Relaxed structures from a DFT study of the surface groups on TiN(111), with a full layer of O in the places of the next N

They can include metastable forms, forms that only their symmetry keeps from distorting, and reference structures, such as a clean host or a free molecule. Many lattices were held, and may come from another functional. Learned potentials proposed many of the starting structures, and made any amorphous part.

A slab (36 N, 24 O and 48 Ti atoms), relaxed in r2SCAN+rVV10 with the first 48 atoms held:
108
Lattice="10.3475 0 0 -5.1737 8.9612 0 0 0 19" pbc="T T F"
O 1.725 0 4.75
O 6.898 0 4.75
O -0.862 1.494 4.75
O 4.311 1.494 4.75
O 1.725 2.987 4.75
O 6.898 2.987 4.75
O -0.862 4.481 4.75
O 4.311 4.481 4.75
O -3.449 5.974 4.75
O 1.725 5.974 4.75
O -0.862 7.468 4.75
O 4.311 7.468 4.75
Ti 3.449 0 5.7
Ti 8.623 0 5.7
Ti 0.862 1.494 5.7
Ti 6.036 1.494 5.7
Ti -1.725 2.987 5.7
Ti 3.449 2.987 5.7
Ti 0.862 4.481 5.7
Ti 6.036 4.481 5.7
Ti -1.725 5.974 5.7
Ti 3.449 5.974 5.7
Ti -4.311 7.468 5.7
Ti 0.862 7.468 5.7
N 0 0 6.919
N 5.174 0 6.919
N 2.587 1.494 6.919
N 7.761 1.494 6.919
N 0 2.987 6.919
N 5.174 2.987 6.919
N -2.587 4.481 6.919
N 2.587 4.481 6.919
N 0 5.974 6.919
N 5.174 5.974 6.919
N -2.587 7.468 6.919
N 2.587 7.468 6.919
Ti 1.725 0 8.139
Ti 6.898 0 8.139
Ti -0.862 1.494 8.139
Ti 4.311 1.494 8.139
Ti 1.725 2.987 8.139
Ti 6.898 2.987 8.139
Ti -0.862 4.481 8.139
Ti 4.311 4.481 8.139
Ti -3.449 5.974 8.139
Ti 1.725 5.974 8.139
Ti -0.862 7.468 8.139
Ti 4.311 7.468 8.139
N 3.45 0.002 9.358
N 8.624 0.002 9.358
N 0.863 1.495 9.358
N 6.037 1.495 9.358
N -1.724 2.989 9.358
N 3.45 2.989 9.358
N 0.863 4.482 9.358
N 6.037 4.482 9.358
N -1.723 5.976 9.358
N 3.45 5.976 9.358
N -4.31 7.47 9.358
N 0.863 7.47 9.358
Ti 0.002 0.004 10.568
Ti 5.176 0.004 10.568
Ti 2.589 1.497 10.568
Ti 7.763 1.497 10.568
Ti 0.002 2.991 10.568
Ti 5.176 2.991 10.568
Ti -2.585 4.485 10.568
Ti 2.589 4.485 10.568
Ti 0.002 5.978 10.568
Ti 5.176 5.978 10.568
Ti -2.585 7.471 10.568
Ti 2.589 7.471 10.568
N 1.726 0.003 11.807
N 6.9 0.003 11.807
N -0.86 1.497 11.807
N 4.313 1.497 11.807
N 1.726 2.99 11.807
N 6.9 2.99 11.807
N -0.861 4.484 11.807
N 4.313 4.484 11.807
N -3.447 5.977 11.807
N 1.726 5.977 11.807
N -0.861 7.471 11.807
N 4.313 7.471 11.807
Ti 3.457 0.013 13.05
Ti 8.63 0.013 13.05
Ti 0.87 4.494 13.05
Ti 6.043 4.493 13.05
Ti 0.869 1.507 13.051
Ti 6.044 1.506 13.051
Ti -1.717 3 13.05
Ti 3.456 3 13.05
Ti -1.717 5.987 13.051
Ti 3.456 5.987 13.051
Ti -4.305 7.48 13.05
Ti 0.87 7.481 13.05
O 0.002 0.003 13.976
O 5.175 0.003 13.976
O 2.588 1.496 13.976
O 7.762 1.496 13.976
O 0.001 2.989 13.976
O 5.175 2.99 13.976
O -2.585 4.483 13.976
O 2.588 4.483 13.976
O 0.001 5.977 13.976
O 5.175 5.977 13.976
O -2.586 7.47 13.976
O 2.588 7.47 13.976

A slab (36 N, 24 O and 48 Ti atoms), relaxed in rev-vdW-DF2 with the first 48 atoms held:
108
Lattice="10.3475 0 0 -5.1737 8.9612 0 0 0 19" pbc="T T F"
O 1.725 0 4.75
O 6.898 0 4.75
O -0.862 1.494 4.75
O 4.311 1.494 4.75
O 1.725 2.987 4.75
O 6.898 2.987 4.75
O -0.862 4.481 4.75
O 4.311 4.481 4.75
O -3.449 5.974 4.75
O 1.725 5.974 4.75
O -0.862 7.468 4.75
O 4.311 7.468 4.75
Ti 3.449 0 5.7
Ti 8.623 0 5.7
Ti 0.862 1.494 5.7
Ti 6.036 1.494 5.7
Ti -1.725 2.987 5.7
Ti 3.449 2.987 5.7
Ti 0.862 4.481 5.7
Ti 6.036 4.481 5.7
Ti -1.725 5.974 5.7
Ti 3.449 5.974 5.7
Ti -4.311 7.468 5.7
Ti 0.862 7.468 5.7
N 0 0 6.919
N 5.174 0 6.919
N 2.587 1.494 6.919
N 7.761 1.494 6.919
N 0 2.987 6.919
N 5.174 2.987 6.919
N -2.587 4.481 6.919
N 2.587 4.481 6.919
N 0 5.974 6.919
N 5.174 5.974 6.919
N -2.587 7.468 6.919
N 2.587 7.468 6.919
Ti 1.725 0 8.139
Ti 6.898 0 8.139
Ti -0.862 1.494 8.139
Ti 4.311 1.494 8.139
Ti 1.725 2.987 8.139
Ti 6.898 2.987 8.139
Ti -0.862 4.481 8.139
Ti 4.311 4.481 8.139
Ti -3.449 5.974 8.139
Ti 1.725 5.974 8.139
Ti -0.862 7.468 8.139
Ti 4.311 7.468 8.139
N 3.45 0.002 9.361
N 8.624 0.002 9.361
N 0.863 1.495 9.361
N 6.037 1.495 9.361
N -1.724 2.989 9.361
N 3.45 2.989 9.361
N 0.863 4.482 9.361
N 6.037 4.482 9.361
N -1.724 5.976 9.361
N 3.45 5.976 9.361
N -4.31 7.469 9.361
N 0.863 7.469 9.361
Ti 0.002 0.004 10.574
Ti 5.176 0.004 10.574
Ti 2.589 1.497 10.573
Ti 7.763 1.497 10.574
Ti 0.002 2.991 10.573
Ti 5.176 2.991 10.573
Ti -2.585 4.484 10.574
Ti 2.589 4.484 10.574
Ti 0.002 5.978 10.573
Ti 5.176 5.978 10.573
Ti -2.585 7.471 10.573
Ti 2.589 7.471 10.574
N 1.726 0.003 11.811
N 6.9 0.003 11.811
N -0.861 1.496 11.811
N 4.313 1.496 11.811
N 1.726 2.99 11.811
N 6.9 2.99 11.811
N -0.861 4.483 11.811
N 4.313 4.483 11.811
N -3.448 5.977 11.811
N 1.726 5.977 11.811
N -0.861 7.47 11.811
N 4.313 7.47 11.811
Ti 3.455 0.011 13.056
Ti 8.629 0.01 13.055
Ti 0.868 1.504 13.057
Ti 6.042 1.504 13.056
Ti -1.719 2.998 13.056
Ti 3.455 2.997 13.056
Ti 0.868 4.491 13.056
Ti 6.042 4.491 13.056
Ti -1.719 5.985 13.057
Ti 3.455 5.985 13.056
Ti -4.306 7.478 13.056
Ti 0.868 7.478 13.056
O 0.001 0.002 13.994
O 5.175 0.002 13.994
O 2.588 1.495 13.994
O 7.761 1.495 13.994
O 0.001 2.989 13.994
O 5.175 2.989 13.994
O -2.586 4.482 13.994
O 2.588 4.482 13.994
O 0.001 5.976 13.994
O 5.175 5.976 13.994
O -2.586 7.469 13.994
O 2.588 7.469 13.994

A slab (36 N, 24 O and 48 Ti atoms), relaxed in PBEsol with the first 48 atoms held:
108
Lattice="10.3475 0 0 -5.1737 8.9612 0 0 0 19" pbc="T T F"
O 1.725 0 4.75
O 6.898 0 4.75
O -0.862 1.494 4.75
O 4.311 1.494 4.75
O 1.725 2.987 4.75
O 6.898 2.987 4.75
O -0.862 4.481 4.75
O 4.311 4.481 4.75
O -3.449 5.974 4.75
O 1.725 5.974 4.75
O -0.862 7.468 4.75
O 4.311 7.468 4.75
Ti 3.449 0 5.7
Ti 8.623 0 5.7
Ti 0.862 1.494 5.7
Ti 6.036 1.494 5.7
Ti -1.725 2.987 5.7
Ti 3.449 2.987 5.7
Ti 0.862 4.481 5.7
Ti 6.036 4.481 5.7
Ti -1.725 5.974 5.7
Ti 3.449 5.974 5.7
Ti -4.311 7.468 5.7
Ti 0.862 7.468 5.7
N 0 0 6.919
N 5.174 0 6.919
N 2.587 1.494 6.919
N 7.761 1.494 6.919
N 0 2.987 6.919
N 5.174 2.987 6.919
N -2.587 4.481 6.919
N 2.587 4.481 6.919
N 0 5.974 6.919
N 5.174 5.974 6.919
N -2.587 7.468 6.919
N 2.587 7.468 6.919
Ti 1.725 0 8.139
Ti 6.898 0 8.139
Ti -0.862 1.494 8.139
Ti 4.311 1.494 8.139
Ti 1.725 2.987 8.139
Ti 6.898 2.987 8.139
Ti -0.862 4.481 8.139
Ti 4.311 4.481 8.139
Ti -3.449 5.974 8.139
Ti 1.725 5.974 8.139
Ti -0.862 7.468 8.139
Ti 4.311 7.468 8.139
N 3.451 0.003 9.344
N 8.624 0.003 9.344
N 0.864 1.496 9.344
N 6.037 1.496 9.344
N -1.723 2.989 9.344
N 3.451 2.99 9.344
N 0.864 4.483 9.344
N 6.037 4.483 9.344
N -1.723 5.977 9.344
N 3.451 5.977 9.344
N -4.31 7.47 9.344
N 0.864 7.47 9.344
Ti 0.003 0.006 10.545
Ti 5.177 0.006 10.545
Ti 2.59 1.499 10.545
Ti 7.764 1.499 10.545
Ti 0.003 2.992 10.545
Ti 5.177 2.992 10.545
Ti -2.583 4.486 10.545
Ti 2.59 4.486 10.545
Ti 0.003 5.98 10.545
Ti 5.177 5.98 10.545
Ti -2.584 7.473 10.545
Ti 2.59 7.473 10.545
N 1.726 0.003 11.773
N 6.9 0.003 11.773
N -0.86 1.497 11.773
N 4.313 1.497 11.773
N 1.726 2.99 11.773
N 6.9 2.99 11.773
N -0.861 4.484 11.773
N 4.313 4.484 11.773
N -3.447 5.977 11.773
N 1.726 5.977 11.773
N -0.861 7.471 11.773
N 4.313 7.471 11.773
Ti 3.453 0.007 13.005
Ti 8.626 0.007 13.005
Ti 0.866 1.501 13.007
Ti 6.04 1.5 13.006
Ti -1.721 2.994 13.006
Ti 3.453 2.994 13.006
Ti 0.866 4.488 13.005
Ti 6.04 4.487 13.005
Ti -1.72 5.982 13.007
Ti 3.453 5.981 13.006
Ti -4.308 7.475 13.006
Ti 0.866 7.475 13.005
O 0.002 0.003 13.934
O 5.175 0.003 13.935
O 2.588 1.496 13.934
O 7.762 1.496 13.934
O 0.002 2.989 13.934
O 5.175 2.99 13.934
O -2.585 4.483 13.934
O 2.588 4.483 13.934
O 0.001 5.976 13.934
O 5.175 5.977 13.934
O -2.586 7.47 13.934
O 2.588 7.47 13.934
